Relaxed surfaces of LuOI (P4/nmm)

Miller indices refer to the conventional cell with roughly a = 3.9 Å, c = 9.2 Å. A slab's termination, or an adsorbate's site, needn't be the most stable one. Unless it was free, the lattice is the bulk crystal's, which may come from another functional.

A (100) slab (8 I, 8 Lu and 8 O atoms), relaxed in r2SCAN+rVV10:
24
Lattice="3.8527 0 0 0 9.1699 0 0 0 28.7246" pbc="T T F"
I 2.89 6.68 7.595
O 0.963 0.541 7.684
Lu 2.89 1.368 7.946
I 0.963 3.325 9.424
Lu 0.963 8.296 9.396
O 2.89 0.215 9.628
O 0.963 0.119 11.475
I 2.89 6.356 11.484
Lu 2.89 1.151 11.593
Lu 0.963 8.137 13.332
O 2.89 0.026 13.425
I 0.963 3.002 13.367
O 0.963 9.144 15.3
Lu 2.89 1.033 15.392
I 2.89 6.168 15.358
Lu 0.963 8.019 17.132
I 0.963 2.814 17.24
O 2.89 9.051 17.25
O 0.963 8.955 19.096
Lu 2.89 0.874 19.328
I 2.89 5.845 19.301
Lu 0.963 7.801 20.779
O 2.89 8.629 21.041
I 0.963 2.49 21.13

A (100) slab (16 I, 16 Lu and 16 O atoms), relaxed in r2SCAN+rVV10 with the first 18 atoms held:
48
Lattice="3.8527 0 0 0 18.3397 0 0 0 30.6509" pbc="T T F"
O 2.89 0 13.399
I 0.963 2.955 13.399
Lu 0.963 8.096 13.399
O 2.89 9.17 13.399
I 0.963 12.125 13.399
Lu 0.963 17.266 13.399
O 0.963 0 15.325
Lu 2.89 1.073 15.325
I 2.89 6.215 15.325
O 0.963 9.17 15.325
Lu 2.89 10.243 15.325
I 2.89 15.385 15.325
O 2.89 0 17.252
I 0.963 2.955 17.252
Lu 0.963 8.096 17.252
O 2.89 9.17 17.252
I 0.963 12.125 17.252
Lu 0.963 17.266 17.252
I 2.89 6.527 7.677
O 0.963 9.451 7.658
Lu 2.89 10.25 7.845
I 0.963 12.436 9.047
Lu 0.963 8.124 9.452
I 0.963 2.704 9.564
O 2.89 9.289 9.635
O 2.89 18.066 9.563
Lu 0.963 17.285 9.785
I 2.89 15.268 11.337
Lu 2.89 1.115 11.359
I 2.89 6.291 11.513
O 0.963 9.234 11.487
O 0.963 18.32 11.53
Lu 2.89 10.231 11.572
Lu 2.89 1.062 19.079
O 0.963 9.15 19.121
I 2.89 15.461 19.138
O 0.963 0.064 19.164
I 2.89 6.098 19.314
Lu 2.89 10.285 19.292
Lu 0.963 8.115 20.866
O 2.89 0.119 21.016
O 2.89 8.896 21.088
I 0.963 11.874 21.087
Lu 0.963 17.294 21.199
I 0.963 3.266 21.604
Lu 2.89 1.08 22.806
O 0.963 0.282 22.993
I 2.89 15.697 22.974

A (100) slab (12 I, 12 Lu and 12 O atoms), relaxed in r2SCAN+rVV10 with the first 12 atoms held:
36
Lattice="3.8527 0 0 0 9.1699 0 0 0 36.4301" pbc="T T F"
O 0.963 0 15.325
Lu 2.89 1.073 15.325
I 2.89 6.215 15.325
O 2.89 0 17.252
I 0.963 2.955 17.252
Lu 0.963 8.096 17.252
O 0.963 0 19.178
Lu 2.89 1.073 19.178
I 2.89 6.215 19.178
O 2.89 0 21.105
I 0.963 2.955 21.105
Lu 0.963 8.096 21.105
I 2.89 6.607 7.596
O 0.963 0.456 7.683
Lu 2.89 1.277 7.937
I 0.963 3.243 9.429
Lu 0.963 8.214 9.414
O 2.89 0.138 9.628
O 0.963 0.071 11.485
I 2.89 6.321 11.479
Lu 2.89 1.1 11.571
O 2.89 0.012 13.425
I 0.963 2.988 13.367
Lu 0.963 8.11 13.378
O 0.963 9.158 23.005
Lu 2.89 1.06 23.052
I 2.89 6.182 23.063
Lu 0.963 8.07 24.859
O 2.89 9.099 24.945
I 0.963 2.849 24.951
O 0.963 9.032 26.802
Lu 2.89 0.955 27.016
I 2.89 5.927 27.001
Lu 0.963 7.893 28.493
O 2.89 8.714 28.747
I 0.963 2.563 28.834
